Relaxed structures from a DFT study of these cases:
- HfCl4 adsorbed on a full inhibitor layer of benzotriazole (bound by benzotriazole + OH* → C6H4N3* + H2O; 2.1 per nm²) on amorphous SiO2 with 4.1 OH per nm²
- the reaction O-H* + HfCl4 → O-HfCl3* + HCl at a full inhibitor layer of benzotriazole (bound by benzotriazole + OH* → C6H4N3* + H2O; 2.1 per nm²) on amorphous SiO2 with 4.1 OH per nm²
- the reaction [C6H4N3]* + HfCl4 → Cl* + [C6H4N3]HfCl3 at a full inhibitor layer of benzotriazole (bound by benzotriazole + OH* → C6H4N3* + H2O; 2.1 per nm²) on amorphous SiO2 with 4.1 OH per nm²
- HfCl4 adsorbed on a full inhibitor layer of benzotriazole (bound by benzotriazole + OH* → C6H4N3* + H2O; 2.1 per nm²), less one molecule per cell, on amorphous SiO2 with 4.1 OH per nm²
- the reaction O-H* + HfCl4 → O-HfCl3* + HCl at a full inhibitor layer of benzotriazole (bound by benzotriazole + OH* → C6H4N3* + H2O; 2.1 per nm²), less one molecule per cell, on amorphous SiO2 with 4.1 OH per nm²
- the reaction [C6H4N3]* + HfCl4 → Cl* + [C6H4N3]HfCl3 at a full inhibitor layer of benzotriazole (bound by benzotriazole + OH* → C6H4N3* + H2O; 2.1 per nm²), less one molecule per cell, on amorphous SiO2 with 4.1 OH per nm²

They can include metastable forms and reference structures, such as a clean host or a free molecule. Learned potentials proposed many of the starting structures, and made any amorphous part.

A slab (C12ClH17N6O57Si29), relaxed in r2SCAN+rVV10 with the first 34 atoms held:
122
Lattice="12.0481 0 0 -0.1842 12.0409 0 0 0 27.5" pbc="T T F"
H 6.495 8.504 6
H 1.397 2.37 6.221
H 5.891 4.253 6.189
H 11.44 11.547 6.235
O 0.269 11.591 6.618
O 0.771 2.226 6.933
O 8.161 3.645 7.092
H 10.633 4.226 7.212
Si 6.606 3.958 7.436
Si 6.571 8.685 7.449
Si 0.771 0.764 7.654
O 7.192 10.182 7.743
H 2.94 4.14 7.884
Si 9.444 3.98 8.027
O 5.941 2.668 8.148
O 7.549 7.546 8.092
O 5.076 8.57 8.086
O 2.237 0.405 8.21
O 6.488 5.182 8.481
O 9.145 0.083 8.704
O 11.695 0.874 8.784
O 9.067 5.368 8.81
O 3.884 10.753 8.875
O 9.703 2.679 8.951
Si 7.654 6.183 8.968
Si 7.948 10.878 9
Si 3.326 0.06 9.347
Si 10.2 1.178 9.301
Si 4.285 9.267 9.312
O 8.806 9.659 9.647
O 2.968 8.441 9.835
O 6.863 11.426 10.101
O 5.329 9.28 10.562
O 2.308 11.819 10.685
Si 3.014 4.301 9.331
O 3.019 5.897 9.467
O 4.47 1.163 9.653
Si 5.361 2.511 9.667
O 4.383 3.745 9.987
O 1.797 3.619 10.157
O 7.315 6.459 10.52
Si 2.854 7.025 10.58
O 6.52 2.593 10.811
O 10.352 1.119 10.901
Si 9.196 9.474 11.211
O 1.413 6.792 11.298
O 10.678 10.02 11.466
O 11.728 3.313 11.555
O 4.135 7.037 11.589
O 9.012 3.195 11.75
Si 1.3 3.33 11.675
O 9.016 7.965 11.743
Si 7.104 11.494 11.705
Si 10.438 2.406 11.893
Si 4.973 8.403 11.923
Si 7.598 2.424 12.014
Si 7.67 7.079 11.959
Si 2.012 0.304 12.138
O 7.984 0.853 12.064
O 8.16 10.342 12.1
O 1.968 1.936 12.193
O 0.32 11.836 12.351
O 6.413 7.956 12.518
O 1.715 4.584 12.655
O 5.86 11.329 12.718
Si 1.199 6.127 12.768
Si 11.409 10.627 12.772
O 3.985 9.263 12.864
O 8.011 5.93 13.032
O 0.227 9.384 13.332
O 2.766 11.636 13.255
O 10.683 1.871 13.382
O 11.731 6.103 13.391
O 7.086 2.744 13.515
O 1.929 7.221 13.735
O 10.294 11.265 13.796
Si 3.385 10.304 13.959
H 7.906 10.147 14.215
Si 10.268 0.726 14.414
Si 1.149 8.525 14.353
Si 5.986 11.275 14.375
Si 8.488 5.736 14.556
O 9.011 4.234 14.789
O 7.196 10.32 14.84
Si 7.373 1.901 14.903
Si 11.295 6.568 14.893
O 9.705 6.76 14.942
O 2.276 9.543 14.879
O 4.589 10.704 14.935
O 6.27 0.725 14.953
O 8.809 1.091 14.962
N 0.647 1.375 15.382
O 0.062 7.876 15.383
H 9.668 4.158 15.548
N 11.52 0.793 15.666
H 3.424 1.72 15.848
Cl 6.927 6.18 15.787
N 11.757 5.313 16.073
O 7.097 2.762 16.232
H 7.34 3.69 16.223
C 1.488 0.822 16.273
C 2.867 1.023 16.46
N 10.915 4.404 16.589
N 0.941 5.302 16.569
N 11.343 11.927 16.65
C 0.574 11.93 17.065
C 3.47 0.273 17.438
C 11.654 3.753 17.502
C 0.912 4.317 17.485
H 4.536 0.375 17.6
C 1.21 11.183 18.072
C 2.558 11.39 18.234
H 2.913 4.274 18.329
H 10.325 2.276 18.387
C 11.314 2.715 18.385
C 1.916 3.853 18.353
H 0.66 10.47 18.672
H 3.097 10.821 18.983
C 0.259 2.287 19.23
C 1.565 2.845 19.214
H 0.051 1.485 19.927
H 2.303 2.445 19.897

A slab (C12Cl4H18HfN6O58Si29), relaxed in r2SCAN+rVV10 with the first 34 atoms held:
128
Lattice="12.0481 0 0 -0.1842 12.0409 0 0 0 27.5" pbc="T T F"
H 6.495 8.504 6
H 1.397 2.37 6.221
H 5.891 4.253 6.189
H 11.44 11.547 6.235
O 0.269 11.591 6.618
O 0.771 2.226 6.933
O 8.161 3.645 7.092
H 10.633 4.226 7.212
Si 6.606 3.958 7.436
Si 6.571 8.685 7.449
Si 0.771 0.764 7.654
O 7.192 10.182 7.743
H 2.94 4.14 7.884
Si 9.444 3.98 8.027
O 5.941 2.668 8.148
O 7.549 7.546 8.092
O 5.076 8.57 8.086
O 2.237 0.405 8.21
O 6.488 5.182 8.481
O 9.145 0.083 8.704
O 11.695 0.874 8.784
O 9.067 5.368 8.81
O 3.884 10.753 8.875
O 9.703 2.679 8.951
Si 7.654 6.183 8.968
Si 7.948 10.878 9
Si 3.326 0.06 9.347
Si 10.2 1.178 9.301
Si 4.285 9.267 9.312
O 8.806 9.659 9.647
O 2.968 8.441 9.835
O 6.863 11.426 10.101
O 5.329 9.28 10.562
O 2.308 11.819 10.685
Si 2.994 4.296 9.332
O 2.987 5.891 9.474
O 4.471 1.165 9.661
Si 5.355 2.521 9.664
O 4.366 3.746 9.985
O 1.783 3.593 10.154
O 7.306 6.462 10.517
Si 2.851 7.025 10.585
O 6.521 2.65 10.799
O 10.339 1.103 10.903
Si 9.21 9.488 11.212
O 1.424 6.804 11.324
O 10.7 10.003 11.477
O 11.722 3.284 11.589
O 4.147 7.029 11.576
Si 1.295 3.316 11.679
O 9.019 7.974 11.723
Si 7.098 11.474 11.714
O 9.027 3.165 11.814
Si 10.447 2.359 11.931
Si 7.676 7.1 11.943
Si 4.974 8.398 11.917
O 7.922 0.866 12.038
Si 7.58 2.437 12.006
Si 2.01 0.292 12.135
O 8.2 10.376 12.092
O 1.954 1.923 12.217
O 0.334 11.793 12.34
O 6.415 7.962 12.519
O 1.721 4.57 12.647
Si 1.208 6.114 12.784
Si 11.473 10.555 12.781
O 5.872 11.276 12.751
O 3.981 9.246 12.867
O 8.029 5.951 13.016
O 0.3 9.295 13.274
O 2.767 11.629 13.253
O 10.744 1.761 13.4
O 11.747 6.125 13.394
O 7.042 2.753 13.513
O 1.98 7.16 13.776
Si 3.356 10.285 13.947
O 10.441 11.167 13.9
Si 10.24 0.61 14.399
Si 1.174 8.467 14.364
Si 5.952 11.236 14.412
Si 8.611 5.77 14.497
O 9.149 4.263 14.647
O 8.717 0.918 14.714
Si 7.371 1.807 14.809
O 6.2 0.719 14.936
Si 11.336 6.513 14.94
O 9.739 6.84 14.923
O 2.269 9.523 14.884
O 7.166 10.327 14.927
O 4.531 10.699 14.953
H 7.063 9.377 15.088
O 0.1 7.851 15.412
H 9.606 4.085 15.484
N 7.212 6.052 15.57
N 6.655 7.249 15.716
N 0.342 0.573 15.842
N 11.112 0.899 15.925
O 11.723 5.251 15.866
N 6.474 5.028 16.013
H 7.068 3.646 16.14
O 7.5 2.68 16.179
C 5.471 6.994 16.313
C 5.352 5.589 16.493
H 4.539 8.936 16.606
H 3.014 0.618 16.713
H 11.275 5.111 16.713
C 4.447 7.865 16.722
C 0.936 1.236 16.845
N 10.798 1.767 16.922
C 4.201 5.01 17.051
C 2.285 1.223 17.239
H 4.111 3.94 17.176
C 3.325 7.283 17.256
C 3.199 5.877 17.409
C 11.996 2.003 17.523
H 2.501 7.913 17.572
Cl 8.003 11.957 17.642
Cl 9.406 4.509 17.837
H 2.279 5.479 17.821
Hf 8.576 2.184 18.116
C 2.614 2.002 18.316
C 0.316 2.816 18.611
H 3.636 2.021 18.677
C 1.64 2.795 18.979
Cl 6.521 2.805 19.078
H 11.643 3.418 19.143
H 1.958 3.401 19.819
Cl 9.678 1.827 20.147

A slab (C12Cl4H18HfN6O58Si29), relaxed in r2SCAN+rVV10 with the first 34 atoms held:
128
Lattice="12.0481 0 0 -0.1842 12.0409 0 0 0 27.5" pbc="T T F"
H 6.495 8.504 6
H 1.397 2.37 6.221
H 5.891 4.253 6.189
H 11.44 11.547 6.235
O 0.269 11.591 6.618
O 0.771 2.226 6.933
O 8.161 3.645 7.092
H 10.633 4.226 7.212
Si 6.606 3.958 7.436
Si 6.571 8.685 7.449
Si 0.771 0.764 7.654
O 7.192 10.182 7.743
H 2.94 4.14 7.884
Si 9.444 3.98 8.027
O 5.941 2.668 8.148
O 7.549 7.546 8.092
O 5.076 8.57 8.086
O 2.237 0.405 8.21
O 6.488 5.182 8.481
O 9.145 0.083 8.704
O 11.695 0.874 8.784
O 9.067 5.368 8.81
O 3.884 10.753 8.875
O 9.703 2.679 8.951
Si 7.654 6.183 8.968
Si 7.948 10.878 9
Si 3.326 0.06 9.347
Si 10.2 1.178 9.301
Si 4.285 9.267 9.312
O 8.806 9.659 9.647
O 2.968 8.441 9.835
O 6.863 11.426 10.101
O 5.329 9.28 10.562
O 2.308 11.819 10.685
Si 2.999 4.296 9.334
O 2.986 5.89 9.477
O 4.475 1.165 9.664
Si 5.359 2.521 9.666
O 4.373 3.747 9.987
O 1.791 3.586 10.155
O 7.308 6.464 10.518
Si 2.847 7.026 10.589
O 6.537 2.655 10.799
O 10.329 1.091 10.903
Si 9.223 9.492 11.209
O 1.421 6.798 11.329
O 10.71 10.011 11.477
O 11.731 3.261 11.587
O 4.148 7.029 11.574
Si 1.308 3.311 11.683
O 9.029 7.977 11.709
Si 7.097 11.457 11.715
Si 10.479 2.318 11.945
O 9.048 3.146 11.91
Si 7.674 7.124 11.939
Si 4.968 8.402 11.917
O 7.925 0.851 12.025
Si 7.573 2.41 12.02
Si 2.019 0.287 12.142
O 8.209 10.372 12.091
O 1.966 1.919 12.22
O 0.343 11.789 12.346
O 6.414 7.984 12.513
O 1.721 4.566 12.647
Si 1.204 6.112 12.795
Si 11.483 10.547 12.79
O 5.878 11.262 12.755
O 3.968 9.248 12.859
O 8.02 6 13.032
O 0.306 9.283 13.273
O 2.779 11.63 13.257
O 10.774 1.74 13.416
O 11.752 6.118 13.42
O 7.051 2.73 13.529
H 9.146 3.863 13.713
O 1.991 7.157 13.773
O 10.454 11.156 13.911
Si 3.356 10.279 13.952
Si 10.259 0.595 14.429
Si 1.179 8.457 14.369
Si 5.961 11.207 14.418
Si 8.622 5.79 14.509
O 9.193 4.288 14.583
O 8.727 0.908 14.691
Si 7.374 1.776 14.837
O 6.205 0.689 14.942
O 2.267 9.523 14.886
O 7.178 10.294 14.914
Si 11.351 6.49 14.986
O 9.755 6.832 14.963
O 4.54 10.672 14.956
H 7.072 9.357 15.133
O 0.12 7.839 15.421
N 7.234 6.031 15.595
N 6.679 7.229 15.752
N 0.355 0.558 15.856
N 11.123 0.887 15.949
N 6.48 5.003 15.999
O 11.766 5.287 15.96
H 7.08 3.636 16.133
O 7.503 2.668 16.181
C 5.481 6.968 16.318
H 11.089 4.864 16.515
C 5.351 5.56 16.466
H 4.551 8.908 16.633
H 3.034 0.603 16.718
C 4.451 7.835 16.721
C 0.955 1.222 16.853
N 10.819 1.757 16.945
C 4.184 4.975 16.984
H 4.088 3.903 17.086
C 2.307 1.211 17.242
C 3.313 7.247 17.214
C 3.176 5.838 17.333
C -0.029 1.993 17.535
H 2.485 7.873 17.524
Cl 8.03 11.979 17.615
H 2.24 5.438 17.706
Cl 9.399 4.518 17.845
Hf 8.605 2.216 18.123
C 2.639 1.995 18.315
C 0.344 2.814 18.617
H 3.663 2.015 18.671
C 1.669 2.793 18.978
Cl 6.534 2.803 19.081
H 11.674 3.424 19.141
H 1.992 3.406 19.811
Cl 9.697 1.818 20.151

A slab (C12Cl4H18HfN6O58Si29), relaxed in r2SCAN+rVV10 with the first 34 atoms held:
128
Lattice="12.0481 0 0 -0.1842 12.0409 0 0 0 27.5" pbc="T T F"
H 6.495 8.504 6
H 1.397 2.37 6.221
H 5.891 4.253 6.189
H 11.44 11.547 6.235
O 0.269 11.591 6.618
O 0.771 2.226 6.933
O 8.161 3.645 7.092
H 10.633 4.226 7.212
Si 6.606 3.958 7.436
Si 6.571 8.685 7.449
Si 0.771 0.764 7.654
O 7.192 10.182 7.743
H 2.94 4.14 7.884
Si 9.444 3.98 8.027
O 5.941 2.668 8.148
O 7.549 7.546 8.092
O 5.076 8.57 8.086
O 2.237 0.405 8.21
O 6.488 5.182 8.481
O 9.145 0.083 8.704
O 11.695 0.874 8.784
O 9.067 5.368 8.81
O 3.884 10.753 8.875
O 9.703 2.679 8.951
Si 7.654 6.183 8.968
Si 7.948 10.878 9
Si 3.326 0.06 9.347
Si 10.2 1.178 9.301
Si 4.285 9.267 9.312
O 8.806 9.659 9.647
O 2.968 8.441 9.835
O 6.863 11.426 10.101
O 5.329 9.28 10.562
O 2.308 11.819 10.685
Si 3.014 4.304 9.328
O 3.019 5.898 9.47
O 4.467 1.165 9.658
Si 5.354 2.515 9.657
O 4.379 3.748 9.987
O 1.801 3.606 10.145
O 7.321 6.435 10.536
Si 2.846 7.026 10.582
O 6.531 2.62 10.772
O 10.349 1.115 10.899
Si 9.184 9.473 11.223
O 1.402 6.796 11.286
O 11.716 3.325 11.516
O 10.659 10.011 11.521
O 4.123 7.044 11.596
Si 1.285 3.335 11.658
O 9.002 7.958 11.74
Si 7.108 11.493 11.709
O 9.023 3.202 11.751
Si 10.445 2.407 11.88
Si 4.965 8.407 11.922
O 7.972 0.869 12.024
Si 7.6 2.438 11.97
Si 7.662 7.077 11.976
Si 1.982 0.3 12.121
O 8.154 10.347 12.1
O 1.922 1.932 12.202
O 0.305 11.806 12.324
O 6.401 7.961 12.524
O 1.688 4.584 12.641
O 5.867 11.348 12.74
Si 1.165 6.131 12.755
Si 11.429 10.593 12.814
O 4.002 9.281 12.879
O 7.965 5.974 13.118
O 11.698 6.149 13.349
O 0.244 9.342 13.348
O 2.716 11.633 13.253
O 10.738 1.864 13.362
O 7.054 2.771 13.455
O 1.943 7.185 13.731
Si 3.339 10.304 13.95
O 10.422 11.268 13.916
Si 10.279 0.735 14.402
Si 1.147 8.47 14.38
Si 5.936 11.317 14.39
Si 8.54 5.804 14.612
O 8.751 1.026 14.765
Si 7.391 1.911 14.807
O 9.072 4.294 14.766
O 6.203 0.798 14.941
Si 11.322 6.48 14.927
O 9.731 6.836 14.947
O 2.275 9.508 14.882
O 4.508 10.802 14.928
H 7.203 9.502 14.989
O 7.161 10.469 14.977
O 0.106 7.798 15.425
H 9.325 4 15.654
H 11.521 4.342 15.739
N 7.197 6.238 15.742
N 11.267 1.095 15.828
N 6.916 7.532 15.841
O 11.754 5.272 15.896
O 7.335 2.793 16.114
H 5.097 1.481 16.223
N 11.336 2.354 16.299
N 6.266 5.416 16.29
N 11.959 0.179 16.497
C 5.737 7.585 16.492
C 5.292 6.257 16.709
H 5.388 9.691 16.89
C 5.002 8.686 16.963
Cl 4.561 2.182 17.197
C 4.017 5.998 17.24
H 3.636 4.992 17.341
C 0.096 2.242 17.371
C 0.487 0.878 17.491
C 3.779 8.414 17.515
C 3.273 7.09 17.608
Hf 7.008 3.55 17.873
H 3.166 9.23 17.876
H 2.273 6.941 17.997
Cl 8.969 4.839 18.08
H 0.259 4.25 18.186
C 0.559 3.215 18.276
C 1.341 0.452 18.524
H 1.441 11.454 18.62
Cl 7.708 1.657 19.045
C 1.398 2.777 19.271
C 1.782 1.414 19.397
Cl 5.529 4.443 19.506
H 1.785 3.488 19.992
H 2.443 1.139 20.209

A slab (C12Cl3H17HfN6O58Si29), relaxed in r2SCAN+rVV10 with the first 34 atoms held:
126
Lattice="12.0481 0 0 -0.1842 12.0409 0 0 0 27.5" pbc="T T F"
H 6.495 8.504 6
H 1.397 2.37 6.221
H 5.891 4.253 6.189
H 11.44 11.547 6.235
O 0.269 11.591 6.618
O 0.771 2.226 6.933
O 8.161 3.645 7.092
H 10.633 4.226 7.212
Si 6.606 3.958 7.436
Si 6.571 8.685 7.449
Si 0.771 0.764 7.654
O 7.192 10.182 7.743
H 2.94 4.14 7.884
Si 9.444 3.98 8.027
O 5.941 2.668 8.148
O 7.549 7.546 8.092
O 5.076 8.57 8.086
O 2.237 0.405 8.21
O 6.488 5.182 8.481
O 9.145 0.083 8.704
O 11.695 0.874 8.784
O 9.067 5.368 8.81
O 3.884 10.753 8.875
O 9.703 2.679 8.951
Si 7.654 6.183 8.968
Si 7.948 10.878 9
Si 3.326 0.06 9.347
Si 10.2 1.178 9.301
Si 4.285 9.267 9.312
O 8.806 9.659 9.647
O 2.968 8.441 9.835
O 6.863 11.426 10.101
O 5.329 9.28 10.562
O 2.308 11.819 10.685
Si 3.019 4.302 9.323
O 3.05 5.9 9.435
O 4.465 1.164 9.651
Si 5.357 2.511 9.668
O 4.378 3.745 9.986
O 1.798 3.627 10.146
O 7.322 6.42 10.541
Si 2.863 7.016 10.553
O 6.482 2.6 10.841
O 10.329 1.116 10.899
O 1.403 6.776 11.22
Si 9.184 9.474 11.226
O 11.693 3.332 11.485
O 10.661 10.002 11.548
Si 1.262 3.334 11.648
O 4.127 7.031 11.581
O 8.971 3.23 11.664
O 8.99 7.955 11.74
Si 7.098 11.489 11.712
Si 10.392 2.445 11.83
Si 4.951 8.408 11.915
Si 7.582 2.443 12.025
Si 7.645 7.084 11.972
Si 1.973 0.294 12.125
O 7.939 0.867 12.089
O 8.161 10.356 12.091
O 1.895 1.93 12.19
O 0.298 11.801 12.354
O 6.387 7.965 12.517
O 1.655 4.587 12.639
Si 1.156 6.145 12.692
O 5.84 11.28 12.702
O 3.952 9.261 12.85
Si 11.379 10.623 12.858
O 7.923 5.998 13.159
O 10.575 1.966 13.337
O 11.678 6.186 13.258
O 2.712 11.63 13.256
O 0.146 9.365 13.466
O 7.191 2.818 13.551
O 1.922 7.209 13.664
Si 3.335 10.295 13.939
O 10.337 11.352 13.888
Si 10.292 0.827 14.423
Si 1.131 8.461 14.385
Si 5.958 11.272 14.358
Si 8.421 6.027 14.686
O 6.28 0.742 14.844
Si 11.268 6.483 14.821
O 9.714 6.972 14.837
Si 7.385 1.905 14.92
O 2.273 9.487 14.878
O 7.161 10.371 14.909
O 4.531 10.743 14.904
O 8.841 1.139 15.016
H 7.012 9.421 15.07
H 11.791 4.239 15.447
O 8.809 4.588 15.356
O 0.155 7.67 15.43
N 11.688 1.167 15.492
N 0.249 2.372 15.505
H 9.799 4.588 15.544
O 11.322 5.084 15.648
N 7.052 6.513 15.727
N 6.455 7.692 15.725
N 0.34 0.165 16.018
C 1.431 2.124 16.092
H 2.502 4.024 16.069
O 7.105 2.759 16.228
C 2.53 2.971 16.328
C 1.486 0.741 16.42
N 6.517 5.612 16.575
C 5.455 7.575 16.624
H 4.511 9.527 16.694
C 3.648 2.391 16.873
C 2.631 0.176 17.011
H 4.541 2.981 17.035
C 5.477 6.253 17.145
C 4.508 8.515 17.067
C 3.696 1.013 17.22
H 2.479 11.164 17.26
Hf 7.973 3.97 17.511
H 4.614 0.628 17.646
Cl 9.891 2.654 17.841
C 3.583 8.074 17.977
C 4.52 5.82 18.08
Cl 9.071 6.024 18.169
H 2.826 8.757 18.342
H 4.533 4.819 18.482
C 3.582 6.743 18.467
H 2.821 6.452 19.18
Cl 6.642 3.499 19.375

A slab (C12Cl4H18HfN6O58Si29), relaxed in r2SCAN+rVV10 with the first 34 atoms held:
128
Lattice="12.0481 0 0 -0.1842 12.0409 0 0 0 27.5" pbc="T T F"
H 6.495 8.504 6
H 1.397 2.37 6.221
H 5.891 4.253 6.189
H 11.44 11.547 6.235
O 0.269 11.591 6.618
O 0.771 2.226 6.933
O 8.161 3.645 7.092
H 10.633 4.226 7.212
Si 6.606 3.958 7.436
Si 6.571 8.685 7.449
Si 0.771 0.764 7.654
O 7.192 10.182 7.743
H 2.94 4.14 7.884
Si 9.444 3.98 8.027
O 5.941 2.668 8.148
O 7.549 7.546 8.092
O 5.076 8.57 8.086
O 2.237 0.405 8.21
O 6.488 5.182 8.481
O 9.145 0.083 8.704
O 11.695 0.874 8.784
O 9.067 5.368 8.81
O 3.884 10.753 8.875
O 9.703 2.679 8.951
Si 7.654 6.183 8.968
Si 7.948 10.878 9
Si 3.326 0.06 9.347
Si 10.2 1.178 9.301
Si 4.285 9.267 9.312
O 8.806 9.659 9.647
O 2.968 8.441 9.835
O 6.863 11.426 10.101
O 5.329 9.28 10.562
O 2.308 11.819 10.685
Si 3.011 4.305 9.329
O 3.024 5.899 9.471
O 4.472 1.162 9.66
Si 5.354 2.517 9.658
O 4.377 3.746 9.987
O 1.8 3.604 10.149
O 7.312 6.459 10.517
Si 2.858 7.027 10.585
O 6.526 2.628 10.783
O 10.347 1.107 10.902
Si 9.208 9.48 11.211
O 1.417 6.79 11.292
O 10.69 10.022 11.462
O 11.736 3.304 11.553
O 4.138 7.046 11.594
O 9.036 3.201 11.713
Si 1.308 3.329 11.671
O 9.023 7.97 11.727
Si 7.115 11.49 11.711
Si 10.449 2.399 11.884
Si 4.987 8.403 11.935
Si 7.61 2.462 11.969
Si 7.691 7.074 11.952
Si 1.999 0.292 12.133
O 7.936 0.88 12.06
O 8.187 10.365 12.104
O 1.947 1.926 12.209
O 0.318 11.81 12.365
O 6.43 7.944 12.522
O 1.729 4.581 12.643
Si 1.194 6.127 12.763
Si 11.42 10.589 12.789
O 5.905 11.282 12.771
O 4.027 9.27 12.9
O 8.066 5.905 12.995
O 2.764 11.624 13.231
O 0.192 9.319 13.336
O 10.676 1.855 13.379
O 11.738 6.107 13.372
O 7.135 2.845 13.473
O 1.949 7.206 13.732
O 10.304 11.243 13.803
Si 3.344 10.29 13.962
Si 10.238 0.692 14.386
Si 1.13 8.486 14.371
Si 5.867 11.394 14.409
Si 8.612 5.727 14.501
H 7.915 10.401 14.745
O 6.139 0.896 14.827
O 8.725 1.002 14.841
Si 7.373 1.92 14.804
O 9.288 4.277 14.757
Si 11.332 6.483 14.935
O 9.745 6.823 14.853
O 2.227 9.55 14.864
O 4.488 10.817 14.962
O 7.033 10.478 15.135
O 0.112 7.8 15.427
H 8.899 3.783 15.502
Cl 7.021 5.99 15.744
N 11.318 0.834 15.766
N 0.332 0.03 15.87
H 11.312 4.449 15.852
O 11.746 5.303 15.956
H 2.679 5.909 16.043
O 7.459 2.835 16.136
N 4.481 8.097 16.243
H 6.782 3.501 16.301
N 11.236 1.842 16.641
Cl 9.344 9.559 16.641
C 3.407 5.914 16.844
N 5.465 8.728 16.796
C 0.999 0.535 16.922
C 4.296 6.982 17.011
H 2.568 11.305 17.145
C 0.279 1.666 17.41
C 2.199 0.114 17.525
Hf 7.172 9.852 17.528
H 2.858 4.018 17.641
C 3.518 4.871 17.735
Cl 6.153 11.944 17.811
N 5.973 8.115 17.895
C 5.246 6.988 18.067
C 0.73 2.384 18.532
C 2.621 0.831 18.616
C 4.472 4.878 18.781
H 0.181 3.237 18.91
C 5.344 5.928 18.974
H 3.538 0.544 19.116
C 1.891 1.943 19.117
H 4.515 4.025 19.447
Cl 7.919 9.752 19.745
H 6.076 5.931 19.77
H 2.27 2.457 19.992

A slab (C6ClH14N3O58Si29), relaxed in r2SCAN+rVV10 with the first 34 atoms held:
111
Lattice="12.0481 0 0 -0.1842 12.0409 0 0 0 27.5" pbc="T T F"
H 6.495 8.504 6
H 1.397 2.37 6.221
H 5.891 4.253 6.189
H 11.44 11.547 6.235
O 0.269 11.591 6.618
O 0.771 2.226 6.933
O 8.161 3.645 7.092
H 10.633 4.226 7.212
Si 6.606 3.958 7.436
Si 6.571 8.685 7.449
Si 0.771 0.764 7.654
O 7.192 10.182 7.743
H 2.94 4.14 7.884
Si 9.444 3.98 8.027
O 5.941 2.668 8.148
O 7.549 7.546 8.092
O 5.076 8.57 8.086
O 2.237 0.405 8.21
O 6.488 5.182 8.481
O 9.145 0.083 8.704
O 11.695 0.874 8.784
O 9.067 5.368 8.81
O 3.884 10.753 8.875
O 9.703 2.679 8.951
Si 7.654 6.183 8.968
Si 7.948 10.878 9
Si 3.326 0.06 9.347
Si 10.2 1.178 9.301
Si 4.285 9.267 9.312
O 8.806 9.659 9.647
O 2.968 8.441 9.835
O 6.863 11.426 10.101
O 5.329 9.28 10.562
O 2.308 11.819 10.685
Si 3.014 4.3 9.33
O 3.013 5.895 9.466
O 4.468 1.164 9.655
Si 5.356 2.513 9.662
O 4.385 3.75 9.987
O 1.807 3.594 10.15
O 7.313 6.448 10.522
Si 2.849 7.024 10.58
O 6.514 2.593 10.807
O 10.34 1.112 10.898
Si 9.189 9.478 11.22
O 1.408 6.791 11.287
O 11.722 3.308 11.526
O 10.657 10.031 11.52
O 4.135 7.033 11.583
O 9.007 3.2 11.734
Si 1.294 3.325 11.666
O 9.01 7.965 11.732
Si 7.093 11.496 11.706
Si 10.432 2.409 11.872
Si 4.976 8.395 11.92
Si 7.597 2.429 11.998
Si 7.674 7.072 11.959
Si 1.998 0.29 12.137
O 7.974 0.856 12.07
O 8.139 10.338 12.108
O 1.938 1.925 12.213
O 0.31 11.821 12.361
O 6.416 7.952 12.517
O 1.698 4.579 12.64
O 5.842 11.35 12.719
Si 1.17 6.126 12.758
Si 11.417 10.611 12.826
O 4.003 9.26 12.871
O 8.015 5.934 13.043
O 2.747 11.614 13.254
O 10.672 1.87 13.358
O 11.709 6.127 13.357
O 0.226 9.36 13.366
O 7.095 2.755 13.507
O 1.935 7.196 13.726
O 10.332 11.272 13.874
Si 3.365 10.282 13.958
H 7.807 10.07 14.188
Si 10.282 0.742 14.42
Si 1.142 8.48 14.382
Si 5.949 11.296 14.373
Si 8.535 5.813 14.568
O 9.15 4.345 14.841
Si 7.382 1.874 14.862
Si 11.303 6.493 14.922
O 9.721 6.875 14.863
O 2.288 9.497 14.887
O 7.179 10.375 14.85
O 4.553 10.733 14.941
O 6.238 0.754 14.958
O 8.81 1.095 14.952
O 0.099 7.803 15.421
H 8.765 3.861 15.592
N 11.492 0.99 15.685
H 11.351 4.408 15.793
Cl 6.959 6.191 15.81
N 0.433 0.107 15.859
O 11.693 5.303 15.933
N 11.693 2.214 16.195
O 7.348 2.843 16.167
H 6.65 3.503 16.227
C 1.35 0.797 16.558
C 0.859 2.119 16.767
H 2.803 11.441 16.874
C 2.617 0.405 17.026
C 1.627 3.084 17.445
H 1.257 4.09 17.593
C 3.355 1.363 17.674
C 2.866 2.683 17.879
H 4.343 1.113 18.041
H 3.498 3.391 18.401
